Relaxed structures: ZnSe/Zn0.25Cd0.75S on GaAs(001)

Each layer is strained to the substrate's lattice, and an alloy is one quasirandom cell.

A superlattice of the two layers (Cd17S24Se24Zn31), relaxed in r2SCAN:
96
Lattice="7.9917 0 0 0 7.9917 0 0 0 34.4948" pbc="T T T"
Zn 3.948 4.016 0.601
Zn 0.041 4.017 0.657
Zn 0.044 7.987 0.671
Zn 3.946 7.989 0.652
Se 5.986 0.003 2.021
Se 5.978 4.01 2
Se 2.002 0.002 2.123
Se 2.011 4.013 2.097
Zn 5.989 2.013 3.43
Zn 5.989 5.998 3.443
Zn 2.005 2.016 3.501
Zn 2.005 5.996 3.52
Se 4.016 2.008 4.886
Se 7.975 2.008 4.878
Se 4.018 6.001 4.898
Se 7.974 6 4.889
Zn 4.012 0.012 6.306
Zn 7.986 0.012 6.303
Zn 4.012 4.001 6.305
Zn 7.986 4.001 6.302
Se 2.005 0.006 7.716
Se 5.998 0.006 7.736
Se 2.005 3.999 7.709
Se 5.998 3.999 7.729
Zn 2.014 2.006 9.138
Zn 5.996 2.006 9.149
Zn 2.014 5.993 9.137
Zn 5.996 5.993 9.148
Se 0.009 2.006 10.546
Se 0.009 5.986 10.546
Se 4.004 2.01 10.571
Se 4.004 5.982 10.571
Zn 0.001 0 11.945
Zn 4.011 0 11.972
Zn 0.004 3.995 11.974
Zn 4.011 3.994 12.018
Se 1.994 0.001 13.354
Se 6.012 0 13.381
Se 1.983 3.991 13.405
Se 6.026 3.993 13.43
Zn 1.973 1.972 14.799
Zn 6.026 1.974 14.834
Zn 1.973 6.016 14.788
Zn 6.027 6.015 14.827
Se 3.981 1.99 16.166
Se 3.981 5.994 16.152
Se 0.026 1.887 16.277
Se 0.028 6.097 16.263
Cd 0.05 3.998 17.821
Cd 3.916 3.998 17.837
Zn 0.053 7.979 17.849
Cd 3.937 7.981 17.85
S 6.108 7.968 19.151
S 5.981 4.008 19.258
S 1.883 7.978 19.36
S 1.982 4.002 19.468
Zn 1.968 1.973 20.681
Cd 5.997 1.962 20.699
Zn 1.968 6.012 20.722
Cd 5.999 6.019 20.76
S 0.11 1.99 22.088
S 3.864 1.977 22.058
S 0.123 5.991 22.148
S 3.853 5.999 22.116
Cd 3.915 3.962 23.648
Cd 0.058 0.021 23.656
Cd 3.926 0.018 23.652
Cd 0.047 3.964 23.658
S 5.985 3.992 25.128
S 5.99 7.989 25.104
S 1.991 0.11 25.272
S 1.974 3.863 25.295
Zn 1.975 1.969 26.675
Cd 6.024 1.98 26.682
Cd 1.978 5.994 26.656
Cd 6.034 6.006 26.672
S 3.871 1.994 28.028
S 0.132 1.88 28.135
S 3.993 5.985 28.148
S 0.026 6.105 28.253
Zn 0.077 0.026 29.603
Cd 3.919 0.03 29.625
Cd 0.074 3.959 29.598
Cd 3.899 3.953 29.622
S 6.115 0.039 30.887
S 5.988 3.975 31.009
S 1.88 0.013 31.151
S 1.981 3.987 31.272
Cd 6.013 6.039 32.437
Zn 1.968 1.972 32.51
Cd 6.013 1.968 32.509
Zn 1.968 6.022 32.479
S 3.888 6.026 33.839
S 0.11 1.997 33.927
S 3.879 1.982 33.873
S 0.1 6.008 33.891
